Relaxed structures: amorphous SiO2/HfO2 with an oxide layer of 75% Te and 25% B

Each slab has the added oxide between SiO2 below and HfO2 above. Learned potentials melted, quenched and relaxed it. DFT then relaxed only its middle, for up to 12 steps.

A slab (B2Hf24O111Si24Te6), relaxed in r2SCAN:
167
Lattice="10.5 0 0 0 10.5 0 0 0 29" pbc="T T F"
O 7.371 4.934 5.035
O 4.651 5.591 5.007
O 2.756 3.813 5.243
O 6.246 7.569 5.221
O 1.428 1.684 5.282
O 9.384 2.866 5.277
O 9.777 0.232 5.546
Si 6.162 5.963 5.524
O 4.251 1.66 5.709
Si 3.29 5.213 5.826
O 2.093 6.323 5.838
O 6.211 10.37 5.848
Si 10.389 1.69 5.85
Si 2.782 2.344 5.931
O 6.855 2.518 5.887
Si 8.045 3.649 5.863
O 8.3 8.687 5.995
O 0.492 8.458 6.185
Si 6.706 8.83 6.168
Si 5.757 1.38 6.322
Si 9.676 9.382 6.43
Si 1.117 7.121 6.876
O 6.214 5.723 7.129
O 8.59 4.231 7.303
O 3.717 4.89 7.356
O 10.267 6.33 7.362
O 10.495 1.789 7.482
O 2.528 2.356 7.55
O 6.161 8.542 7.664
O 5.701 1.542 7.935
O 9.468 9.701 8.001
Si 9.78 4.975 8.129
O 2.06 7.514 8.148
O 0.676 4.146 8.167
Si 5.046 5.304 8.161
Si 1.121 2.605 8.324
O 4.779 6.645 9.014
Si 5.267 8.206 9.046
O 5.777 4.249 9.135
O 3.834 9.001 9.187
Si 5.278 1.382 9.453
Si 2.354 8.362 9.485
Si 10.087 9.404 9.47
O 1.203 9.522 9.49
O 9.248 5.403 9.561
O 3.74 1.62 9.751
O 5.89 10.451 9.799
O 1.26 2.225 9.88
O 9.602 7.954 10.026
O 9.491 0.023 10.456
O 6.071 2.232 10.563
Si 6.356 3.8 10.572
O 5.975 8.256 10.573
Si 9.313 6.522 10.716
Si 2.611 2.124 10.799
O 2.248 7.494 10.83
O 7.891 3.804 11.096
Si 6.04 9.75 11.232
O 7.816 6.476 11.402
O 2.933 3.506 11.544
Te 2.201 5.546 11.549
O 5.543 4.615 11.677
O 10.373 6.108 11.85
Si 8.929 0.203 11.937
O 2.482 0.898 11.859
O 7.4 10.149 12.002
O 9.061 1.759 12.291
O 4.86 10.185 12.254
Si 8.289 3.132 12.519
O 3.788 6.278 12.509
B 7.446 7.004 12.583
Si 3.424 0.096 12.879
Si 5.153 5.54 12.89
O 8.309 7.914 13.136
O 2.677 9.143 13.135
O 9.825 9.96 13.086
O 6.287 6.671 13.236
O 6.879 2.686 13.296
O 9.091 4.146 13.434
O 1.7 5.267 13.367
Hf 10.333 5.54 14.006
O 0.425 7.698 14.092
O 3.509 0.922 14.272
O 5.035 4.639 14.279
Te 9.345 8.723 14.482
Te 2.396 8.2 14.71
Te 5.907 3.023 14.859
O 8.906 6.691 15.258
O 4.218 8.934 15.485
O 1.541 9.637 15.534
O 0.786 2.025 15.812
O 7.263 3.815 15.798
O 0.317 4.91 15.799
Hf 2.393 1.028 15.947
Te 5.513 7.703 16.111
O 7.061 8.742 16.087
B 9.131 6.562 16.603
Hf 0.727 3.527 17.125
O 2.863 2.609 17.247
O 9.885 7.417 17.344
O 8.456 5.718 17.454
O 5.915 0.312 17.701
O 5.609 2.895 17.727
O 9.265 3.14 17.704
O 2.27 0.163 17.803
O 9.017 0.247 17.822
O 5.672 5.38 17.823
Hf 7.387 3.974 17.891
O 2.197 5.017 17.88
O 5.306 8.058 17.962
Hf 7.391 9.644 18.048
O 2.337 8.02 18.117
Hf 4.022 4.106 18.206
Te 0.842 9.25 18.204
O 0.711 2.543 19.071
Hf 9.304 1.649 19.201
O 7.59 7.91 19.214
Hf 5.694 1.445 19.301
Hf 1.987 6.451 19.307
Hf 5.905 6.662 19.344
Hf 9.23 6.66 19.274
Hf 2.413 1.454 19.373
O 7.497 2.615 19.425
O 3.932 2.845 19.701
O 0.307 5.383 19.75
O 3.958 5.699 19.729
O 0.361 7.934 19.65
O 0.622 0.079 19.758
O 7.351 0.111 19.847
O 7.484 5.363 19.754
O 4.024 0.244 19.858
O 2.214 1.32 21.449
O 5.708 1.319 21.443
O 9.217 1.322 21.441
O 2.214 6.569 21.446
O 5.711 6.57 21.445
O 9.215 6.572 21.443
O 2.212 4.047 21.639
O 5.709 4.048 21.634
O 9.211 4.05 21.636
O 2.214 9.295 21.637
O 5.71 9.298 21.641
O 9.214 9.302 21.637
Hf 0.461 5.166 21.929
Hf 3.96 5.167 21.93
Hf 7.46 5.167 21.929
Hf 0.465 10.418 21.93
Hf 3.962 10.416 21.934
Hf 7.462 10.415 21.928
Hf 2.211 2.582 23.031
Hf 5.71 2.581 23.024
Hf 9.211 2.58 23.024
Hf 2.212 7.831 23.029
Hf 5.712 7.83 23.029
Hf 9.213 7.833 23.025
O 0.462 1.292 23.401
O 3.963 1.293 23.403
O 7.463 1.292 23.394
O 0.462 6.543 23.397
O 3.961 6.542 23.401
O 7.463 6.542 23.397
O 0.459 3.733 23.454
O 3.962 3.734 23.457
O 7.459 3.731 23.45
O 0.462 8.985 23.455
O 3.96 8.983 23.461
O 7.462 8.983 23.454

A slab (B2Hf24O111Si24Te6), relaxed in r2SCAN:
167
Lattice="10.5 0 0 0 10.5 0 0 0 30" pbc="T T F"
O 0.847 8.879 5.258
O 0.932 1.259 5.474
O 0.265 6.257 5.585
O 2.784 7.264 5.601
Si 1.23 7.497 6.029
Si 0.783 10.255 6.11
O 1.045 3.868 6.179
O 8.918 4.305 6.248
O 5.348 8.243 6.211
O 4.71 5.647 6.339
Si 10.377 4.962 6.492
Si 4.135 7.156 6.458
Si 1.398 2.364 6.603
O 9.794 10.191 6.706
O 8.168 1.87 6.829
O 2.973 2.084 6.905
O 4.761 0.127 6.995
O 6.418 3.913 7.026
O 2.071 10.156 7.128
Si 7.937 3.423 7.202
O 7.31 9.97 7.211
Si 5.804 9.42 7.279
Si 8.584 0.428 7.453
Si 3.33 0.616 7.534
Si 5.347 4.935 7.654
O 1.03 7.616 7.658
O 0.608 2.029 7.984
O 3.703 7.353 8.017
O 10.328 5.417 8.055
O 4.253 4.157 8.563
O 5.888 6.121 8.676
O 8.192 3.64 8.776
Si 0.256 6.779 8.823
O 5.713 8.797 8.783
O 9.165 0.664 8.975
O 3.46 0.611 9.142
Si 4.938 7.411 9.073
Si 8.671 2.221 9.608
Si 0.908 2.484 9.57
O 1.948 3.721 9.559
O 9.451 7.327 9.699
O 1.387 6.483 9.946
Si 3.511 3.909 9.979
O 10.009 2.798 10.293
Si 3.121 1.118 10.598
O 1.525 1.351 10.558
O 7.479 1.834 10.616
O 4.761 7.48 10.655
O 3.908 2.534 10.788
O 3.848 5.101 11.005
Si 9.126 7.154 11.325
O 8.712 5.594 11.636
Si 1.357 6.549 11.562
O 3.515 10.438 11.618
Si 4.098 6.518 11.755
O 0.071 7.378 12.03
O 8.121 8.235 12.05
O 2.695 7.265 12.102
Si 7.52 1.7 12.23
O 1.344 5.056 12.192
O 8.26 0.34 12.695
O 8.169 3.085 12.745
O 6.002 1.458 12.757
Si 8.575 4.657 12.986
O 4.893 6.437 13.129
Si 8.275 9.314 13.299
B 5.037 2.183 13.393
Te 3.865 10.054 13.437
O 5.118 3.495 13.6
O 3.945 1.442 13.841
O 9.947 4.56 13.838
Si 1.039 4.759 13.759
O 7.448 5.345 13.874
O 9.764 9.067 13.871
O 2.215 9.805 14.106
O 1.868 3.467 14.214
Hf 5.608 5.147 14.464
O 1.527 6.051 14.625
O 7.227 9.193 14.567
Te 0.088 9.896 15.39
Te 2.741 7.001 15.739
Te 2.216 2.374 15.798
O 4.13 5.698 15.864
O 0.646 8.23 16.001
O 3.941 3.008 16.126
O 6.456 4.72 16.315
O 9.215 5.83 16.332
Si 7.375 9.348 16.26
O 8.962 9.849 16.424
O 6.471 0.037 16.903
O 1.262 3.361 17.033
O 1.743 0.119 17.074
O 7.02 7.987 17.056
Te 8.156 4.491 17.211
O 1.967 6.492 17.324
Hf 10.457 6.868 17.522
Hf 4.789 4.051 17.661
O 6.548 3.576 18.531
O 4.632 1.859 18.628
O 3.121 4.323 18.649
O 7.966 5.796 18.57
O 5.11 5.865 18.704
O 9.922 8.324 18.671
Te 0.925 0.183 18.756
O 10.016 2.338 18.818
O 4.894 8.885 18.832
Hf 5.919 0.231 18.862
O 0.016 5.339 18.892
Hf 6.427 7.411 18.997
Hf 1.164 3.641 19.203
O 1.95 1.687 19.452
O 7.367 9.443 19.543
O 2.12 9.651 19.758
O 7.056 1.717 19.907
B 6.658 3.198 19.924
O 2.642 6.984 20.256
Hf 3.754 2.083 20.422
Hf 3.8 5.477 20.358
Hf 9.066 8.759 20.445
Hf 9.011 2.064 20.465
Hf 9.085 5.531 20.455
O 7.771 7.131 20.54
Hf 3.69 8.68 20.455
O 7.793 3.828 20.561
O 5.35 3.49 20.698
O 4.734 0.212 20.791
O 9.897 0.182 20.854
O 10.333 3.704 20.932
O 2.581 3.759 20.857
O 5.14 7.18 20.908
O 10.254 7.128 21.015
O 3.907 1.924 22.565
O 9.154 1.922 22.561
O 3.902 5.416 22.567
O 9.151 5.416 22.569
O 3.905 8.915 22.568
O 9.153 8.913 22.567
O 1.179 1.918 22.762
O 6.431 1.917 22.757
O 1.177 5.417 22.77
O 6.428 5.416 22.764
O 1.179 8.915 22.765
O 6.429 8.916 22.762
Hf 0.067 0.167 23.049
Hf 5.314 3.666 23.05
Hf 5.317 0.167 23.051
Hf 0.064 3.667 23.054
Hf 0.064 7.166 23.057
Hf 5.314 7.164 23.051
Hf 2.651 1.917 24.149
Hf 7.901 1.917 24.146
Hf 7.899 8.915 24.15
Hf 2.65 5.415 24.154
Hf 7.899 5.415 24.152
Hf 2.65 8.915 24.152
O 3.945 0.169 24.521
O 9.193 0.169 24.516
O 3.942 3.666 24.523
O 9.193 3.665 24.526
O 3.942 7.166 24.522
O 9.191 7.166 24.527
O 1.504 0.168 24.575
O 6.754 0.168 24.575
O 1.502 3.665 24.581
O 6.752 3.665 24.575
O 1.501 7.168 24.585
O 6.751 7.167 24.578
